Relaxed structures from a DFT study of S at the coincidence interface of Ru(0001) with Al-terminated α-Al2O3(0001)

They can include metastable forms and reference structures, such as a clean host or a free molecule. Learned potentials proposed many of the starting structures, and made any amorphous part.

A slab (Al32O48Ru84S), relaxed in r2SCAN with the first 28 atoms held:
165
Lattice="8.113 4.684 0 -8.113 4.684 0 0 0 35.43" pbc="T T F"
O 1.324 0.843 13.208
O 0.068 3.117 13.208
O 2.665 3.068 13.208
O -2.732 3.185 13.208
O 5.381 3.185 13.208
O -1.392 5.41 13.208
O 6.721 5.41 13.208
O -3.989 5.459 13.208
O 1.324 5.527 13.208
O 4.124 5.459 13.208
O 0.068 7.801 13.208
O 2.665 7.752 13.208
Al -1.352 2.343 13.822
Al -5.409 4.685 13.822
Al 2.704 4.685 13.822
Al -1.352 7.027 13.822
Ru 0.008 1.559 16.278
Ru 2.703 1.57 16.278
Ru -4.049 3.901 16.278
Ru -1.353 3.912 16.278
Ru 1.346 3.899 16.278
Ru 4.064 3.901 16.278
Ru 6.76 3.912 16.278
Ru -2.711 6.241 16.278
Ru 0.008 6.243 16.278
Ru 5.402 6.241 16.278
Ru 2.703 6.254 16.278
Ru 1.346 8.583 16.278
Al 0 0.001 6.501
Al -4.056 2.343 6.501
Al 4.057 2.343 6.501
Al 0 4.685 6.501
O 2.595 1.543 6.692
O 0.039 1.667 6.692
O 1.423 3.818 6.692
O -1.462 3.885 6.692
O 6.651 3.885 6.692
O -4.018 4.009 6.692
O 4.095 4.009 6.692
O -2.633 6.16 6.692
O 2.595 6.227 6.692
O 5.48 6.16 6.692
O 0.039 6.351 6.692
O 1.423 8.502 6.692
Al -1.352 2.343 7.596
Al -5.409 4.685 7.596
Al 2.704 4.685 7.596
Al -1.352 7.027 7.596
Al 1.352 2.343 7.854
Al -2.704 4.685 7.854
Al 5.409 4.685 7.854
Al 1.352 7.027 7.854
O -1.35 0.883 8.86
O -2.617 3.071 8.86
O -0.089 3.074 8.86
O -5.407 3.225 8.86
O 2.706 3.225 8.86
O -6.673 5.413 8.86
O -4.145 5.416 8.86
O 1.44 5.413 8.86
O 3.968 5.416 8.86
O -1.35 5.567 8.86
O -2.617 7.755 8.86
O -0.089 7.758 8.86
Al 0 0.001 9.743
Al -4.056 2.343 9.743
Al 4.057 2.343 9.743
Al 0 4.685 9.743
Al -1.352 2.343 10.195
Al -5.409 4.685 10.195
Al 2.704 4.685 10.195
Al -1.352 7.027 10.195
O 0.01 1.455 11.06
O 2.792 1.625 11.06
O -4.046 3.797 11.06
O 4.067 3.797 11.06
O 1.254 3.949 11.059
O -1.264 3.967 11.06
O 6.849 3.967 11.06
O 0.01 6.139 11.06
O -2.802 6.291 11.06
O 2.792 6.309 11.06
O 5.311 6.291 11.06
O 1.254 8.633 11.06
Al 1.352 2.343 12.045
Al -2.704 4.685 12.045
Al 5.409 4.685 12.045
Al 1.352 7.027 12.045
Al 0 0.001 12.316
Al -4.056 2.343 12.317
Al 4.057 2.343 12.317
Al 0 4.685 12.316
Ru 0 0.001 18.331
Ru -4.057 2.342 18.331
Ru -1.353 2.343 18.299
Ru 1.352 2.342 18.335
Ru 4.056 2.343 18.329
Ru -5.41 4.685 18.307
Ru -2.704 4.685 18.334
Ru -0.001 4.685 18.331
Ru 2.704 4.685 18.307
Ru 5.407 4.686 18.335
Ru -1.353 7.026 18.307
Ru 1.352 7.027 18.333
Ru -0.003 1.561 20.466
Ru 2.701 1.561 20.462
Ru -4.06 3.903 20.457
Ru -1.355 3.904 20.466
Ru 1.349 3.903 20.457
Ru 4.054 3.904 20.462
Ru 6.758 3.903 20.457
Ru -2.707 6.245 20.462
Ru -0.003 6.245 20.462
Ru 2.702 6.245 20.462
Ru 5.406 6.246 20.466
Ru 1.349 8.588 20.462
Ru -1.356 2.342 22.59
Ru 1.349 2.343 22.607
Ru 4.053 2.342 22.599
Ru -5.413 4.684 22.597
Ru -2.709 4.684 22.608
Ru -0.003 4.684 22.606
Ru 2.701 4.684 22.598
Ru 5.405 4.684 22.607
Ru 8.109 4.683 22.607
Ru -1.356 7.025 22.597
Ru 1.349 7.026 22.599
Ru 4.053 7.027 22.606
Ru -2.707 1.562 24.742
Ru -0.007 1.562 24.741
Ru 2.696 1.564 24.744
Ru -4.063 3.904 24.729
Ru -1.357 3.901 24.741
Ru 1.349 3.904 24.729
Ru 4.056 3.905 24.743
Ru 6.756 3.902 24.729
Ru -2.709 6.241 24.743
Ru -0.004 6.241 24.744
Ru 2.703 6.248 24.743
Ru 1.344 8.589 24.743
Ru -0.001 0.006 26.882
Ru -1.356 2.343 26.852
Ru 1.345 2.338 26.881
Ru 4.053 2.343 26.872
Ru -5.417 4.687 26.87
Ru -2.702 4.685 26.882
Ru -0.009 4.684 26.881
Ru 2.706 4.688 26.87
Ru 5.402 4.69 26.882
Ru -1.356 7.022 26.87
Ru 1.349 7.027 26.873
Ru 4.055 7.022 26.882
Ru -6.76 3.922 28.922
Ru -4.097 3.926 28.908
Ru 1.386 3.926 28.907
Ru 4.048 3.922 28.921
Ru -5.427 6.233 28.922
Ru -2.691 6.241 28.922
Ru -0.023 6.24 28.922
Ru 2.713 6.233 28.921
Ru -1.356 8.546 28.908
Ru 0.087 1.51 28.989
Ru -1.356 4.009 28.99
Ru 5.311 6.192 28.991
S -1.357 2.343 30.573

A slab (Al32O48Ru84S), relaxed in r2SCAN with the first 28 atoms held:
165
Lattice="8.113 4.684 0 -8.113 4.684 0 0 0 35.43" pbc="T T F"
O 1.324 0.843 13.208
O 0.068 3.117 13.208
O 2.665 3.068 13.208
O -2.732 3.185 13.208
O 5.381 3.185 13.208
O -1.392 5.41 13.208
O 6.721 5.41 13.208
O -3.989 5.459 13.208
O 1.324 5.527 13.208
O 4.124 5.459 13.208
O 0.068 7.801 13.208
O 2.665 7.752 13.208
Al -1.352 2.343 13.822
Al -5.409 4.685 13.822
Al 2.704 4.685 13.822
Al -1.352 7.027 13.822
Ru 0.008 1.559 16.278
Ru 2.703 1.57 16.278
Ru -4.049 3.901 16.278
Ru -1.353 3.912 16.278
Ru 1.346 3.899 16.278
Ru 4.064 3.901 16.278
Ru 6.76 3.912 16.278
Ru -2.711 6.241 16.278
Ru 0.008 6.243 16.278
Ru 5.402 6.241 16.278
Ru 2.703 6.254 16.278
Ru 1.346 8.583 16.278
Al 0 0.001 6.501
Al -4.056 2.343 6.501
Al 4.057 2.343 6.501
Al 0 4.685 6.501
O 2.595 1.544 6.692
O 0.039 1.667 6.692
O 1.423 3.818 6.692
O -1.462 3.885 6.692
O 6.651 3.885 6.692
O -4.018 4.009 6.692
O 4.095 4.009 6.692
O -2.633 6.16 6.692
O 2.595 6.228 6.692
O 5.48 6.16 6.692
O 0.039 6.351 6.692
O 1.423 8.502 6.692
Al -1.352 2.343 7.596
Al -5.409 4.685 7.596
Al 2.704 4.685 7.596
Al -1.352 7.027 7.596
Al 1.352 2.343 7.854
Al -2.704 4.685 7.854
Al 5.409 4.685 7.854
Al 1.352 7.027 7.854
O -1.35 0.883 8.86
O -2.617 3.071 8.86
O -0.089 3.074 8.86
O -5.407 3.225 8.86
O 2.706 3.225 8.86
O -6.673 5.413 8.86
O -4.145 5.416 8.86
O 1.44 5.413 8.86
O 3.968 5.416 8.86
O -1.35 5.567 8.86
O -2.617 7.755 8.86
O -0.089 7.758 8.86
Al 0 0.001 9.742
Al -4.056 2.343 9.742
Al 4.057 2.343 9.742
Al 0 4.685 9.742
Al -1.352 2.343 10.195
Al -5.409 4.685 10.195
Al 2.704 4.685 10.195
Al -1.352 7.027 10.195
O 0.01 1.455 11.06
O 2.792 1.625 11.06
O -4.046 3.797 11.06
O 4.067 3.797 11.06
O 1.254 3.949 11.059
O -1.264 3.967 11.06
O 6.849 3.967 11.06
O 0.01 6.139 11.06
O -2.802 6.291 11.06
O 2.792 6.309 11.06
O 5.311 6.291 11.06
O 1.254 8.633 11.06
Al 1.352 2.343 12.045
Al -2.704 4.685 12.045
Al 5.409 4.685 12.045
Al 1.352 7.027 12.045
Al 0 0.001 12.316
Al -4.056 2.343 12.316
Al 4.057 2.343 12.316
Al 0 4.685 12.316
Ru 0 0.001 18.33
Ru -4.058 2.342 18.331
Ru -1.353 2.342 18.303
Ru 1.352 2.343 18.333
Ru 4.056 2.343 18.328
Ru -5.41 4.685 18.305
Ru -2.705 4.685 18.334
Ru -0.001 4.685 18.331
Ru 2.704 4.684 18.306
Ru 5.408 4.686 18.334
Ru -1.353 7.027 18.306
Ru 1.351 7.027 18.331
Ru -0.002 1.56 20.462
Ru 2.699 1.561 20.462
Ru -4.06 3.903 20.459
Ru -1.356 3.904 20.46
Ru 1.348 3.904 20.458
Ru 4.053 3.903 20.46
Ru 6.756 3.903 20.458
Ru -2.709 6.245 20.46
Ru -0.004 6.245 20.46
Ru 2.701 6.246 20.46
Ru 5.404 6.245 20.46
Ru 1.348 8.589 20.462
Ru -0.002 0.001 22.603
Ru -1.355 2.341 22.595
Ru 1.347 2.339 22.603
Ru 4.05 2.341 22.598
Ru -5.417 4.686 22.599
Ru -2.71 4.684 22.602
Ru -0.005 4.683 22.6
Ru 2.699 4.683 22.598
Ru 5.404 4.685 22.601
Ru -1.356 7.027 22.597
Ru 1.348 7.029 22.599
Ru 4.051 7.026 22.6
Ru -4.064 3.903 24.738
Ru -1.358 3.904 24.733
Ru 1.346 3.902 24.738
Ru 4.049 3.904 24.733
Ru 6.755 3.903 24.737
Ru -2.71 6.244 24.733
Ru -0.008 6.246 24.733
Ru 2.699 6.245 24.733
Ru 5.402 6.244 24.733
Ru -0.008 1.562 24.753
Ru 2.699 1.561 24.753
Ru 1.346 8.586 24.753
Ru -1.373 2.351 26.85
Ru 1.346 2.348 26.878
Ru 4.066 2.351 26.852
Ru -5.41 4.682 26.877
Ru -2.709 4.69 26.879
Ru -0.011 4.683 26.878
Ru 2.704 4.683 26.877
Ru 5.402 4.689 26.879
Ru 8.102 4.681 26.878
Ru -1.354 7.023 26.877
Ru 1.346 7.009 26.852
Ru 4.047 7.022 26.878
Ru -4.026 3.882 28.919
Ru -1.358 3.917 28.914
Ru 1.346 3.946 28.918
Ru 4.051 3.917 28.914
Ru 6.718 3.882 28.918
Ru -2.699 6.239 28.914
Ru -0.019 6.238 28.914
Ru 2.71 6.24 28.914
Ru 5.39 6.238 28.913
Ru 0.01 1.552 28.964
Ru 2.681 1.551 28.963
Ru -6.767 3.924 28.963
S 1.343 0.78 30.704

A slab (Al32O48Ru83S), relaxed in r2SCAN with the first 28 atoms held:
164
Lattice="8.113 4.684 0 -8.113 4.684 0 0 0 35.43" pbc="T T F"
O 1.324 0.843 13.208
O 0.068 3.117 13.208
O 2.665 3.068 13.208
O -2.732 3.185 13.208
O 5.381 3.185 13.208
O -1.392 5.41 13.208
O 6.721 5.41 13.208
O -3.989 5.459 13.208
O 1.324 5.527 13.208
O 4.124 5.459 13.208
O 0.068 7.801 13.208
O 2.665 7.752 13.208
Al -1.352 2.343 13.822
Al -5.409 4.685 13.822
Al 2.704 4.685 13.822
Al -1.352 7.027 13.822
Ru 0.008 1.559 16.278
Ru 2.703 1.57 16.278
Ru -4.049 3.901 16.278
Ru -1.353 3.912 16.278
Ru 1.346 3.899 16.278
Ru 4.064 3.901 16.278
Ru 6.76 3.912 16.278
Ru -2.711 6.241 16.278
Ru 0.008 6.243 16.278
Ru 5.402 6.241 16.278
Ru 2.703 6.254 16.278
Ru 1.346 8.583 16.278
Al 0 0.001 6.501
Al -4.056 2.343 6.501
Al 4.057 2.343 6.501
Al 0 4.685 6.501
O 2.595 1.543 6.692
O 0.039 1.667 6.692
O 1.423 3.818 6.692
O -1.462 3.885 6.692
O 6.651 3.885 6.692
O -4.018 4.009 6.692
O 4.095 4.009 6.692
O -2.633 6.16 6.692
O 2.595 6.227 6.692
O 5.48 6.16 6.692
O 0.039 6.351 6.692
O 1.423 8.502 6.692
Al -1.352 2.343 7.596
Al -5.409 4.685 7.596
Al 2.704 4.685 7.596
Al -1.352 7.027 7.596
Al 1.352 2.343 7.853
Al -2.704 4.685 7.853
Al 5.409 4.685 7.853
Al 1.352 7.027 7.853
O -1.35 0.883 8.86
O -2.617 3.071 8.86
O -0.089 3.074 8.86
O -5.407 3.225 8.86
O 2.706 3.225 8.86
O -6.673 5.413 8.86
O -4.146 5.416 8.86
O 1.44 5.413 8.86
O 3.967 5.416 8.86
O -1.35 5.567 8.86
O -2.617 7.755 8.86
O -0.089 7.758 8.86
Al 0 0.001 9.742
Al -4.056 2.343 9.742
Al 4.057 2.343 9.742
Al 0 4.685 9.742
Al -1.352 2.343 10.195
Al -5.409 4.685 10.195
Al 2.704 4.685 10.195
Al -1.352 7.027 10.195
O 0.01 1.455 11.059
O 2.792 1.625 11.059
O -4.046 3.797 11.06
O 4.067 3.797 11.059
O 1.254 3.949 11.059
O -1.264 3.967 11.059
O 6.849 3.967 11.059
O 0.01 6.139 11.059
O -2.802 6.291 11.059
O 2.792 6.309 11.059
O 5.311 6.291 11.059
O 1.254 8.633 11.059
Al 1.352 2.343 12.045
Al -2.704 4.685 12.045
Al 5.409 4.685 12.045
Al 1.352 7.027 12.045
Al 0 0.001 12.316
Al -4.056 2.343 12.316
Al 4.057 2.343 12.316
Al 0 4.685 12.316
Ru 0.001 0 18.331
Ru -4.055 2.342 18.331
Ru -1.352 2.343 18.305
Ru 1.353 2.345 18.331
Ru 4.056 2.343 18.331
Ru -5.409 4.684 18.305
Ru -2.704 4.685 18.336
Ru 0.003 4.684 18.325
Ru 2.702 4.683 18.302
Ru 5.409 4.685 18.335
Ru -1.352 7.026 18.306
Ru 1.353 7.026 18.335
Ru -2.702 1.562 20.461
Ru 0 1.562 20.458
Ru 2.704 1.562 20.459
Ru -4.057 3.903 20.459
Ru -1.351 3.902 20.46
Ru 1.35 3.901 20.475
Ru 4.056 3.902 20.459
Ru 6.761 3.904 20.459
Ru -2.707 6.246 20.461
Ru 0.001 6.244 20.458
Ru 2.703 6.245 20.458
Ru 1.352 8.585 20.461
Ru 0 0.001 22.599
Ru -4.055 2.343 22.596
Ru -1.35 2.343 22.607
Ru 1.353 2.341 22.603
Ru 4.056 2.342 22.611
Ru -5.407 4.685 22.597
Ru -2.705 4.684 22.6
Ru 0.004 4.684 22.598
Ru 2.702 4.683 22.594
Ru 5.411 4.684 22.599
Ru -1.352 7.028 22.592
Ru 1.353 7.028 22.614
Ru -2.7 1.563 24.741
Ru 0.008 1.563 24.743
Ru 2.695 1.564 24.743
Ru -6.76 3.903 24.745
Ru -4.059 3.902 24.731
Ru -1.349 3.903 24.732
Ru 4.053 3.904 24.732
Ru -2.707 6.247 24.741
Ru -0.002 6.239 24.732
Ru 2.707 6.239 24.732
Ru -1.349 8.587 24.731
Ru 1.353 3.898 24.755
Ru 0.017 4.704 26.844
Ru 2.693 4.703 26.844
Ru -1.347 2.346 26.868
Ru 4.054 2.346 26.87
Ru 1.354 2.372 26.913
Ru -5.398 4.684 26.876
Ru -2.708 4.682 26.87
Ru 5.417 4.683 26.87
Ru 8.106 4.683 26.877
Ru -1.352 7.019 26.858
Ru 1.354 7.027 26.869
Ru 4.062 7.021 26.861
Ru -2.687 1.564 28.918
Ru -4.031 3.842 28.913
Ru -1.388 3.927 28.919
Ru 4.097 3.929 28.919
Ru -2.72 6.248 28.918
Ru -0.034 6.288 28.915
Ru 2.744 6.291 28.915
Ru -1.374 8.522 28.913
Ru 1.354 8.584 28.919
Ru -0.085 1.467 28.96
Ru -5.325 6.158 28.961
S 1.337 3.331 29.141
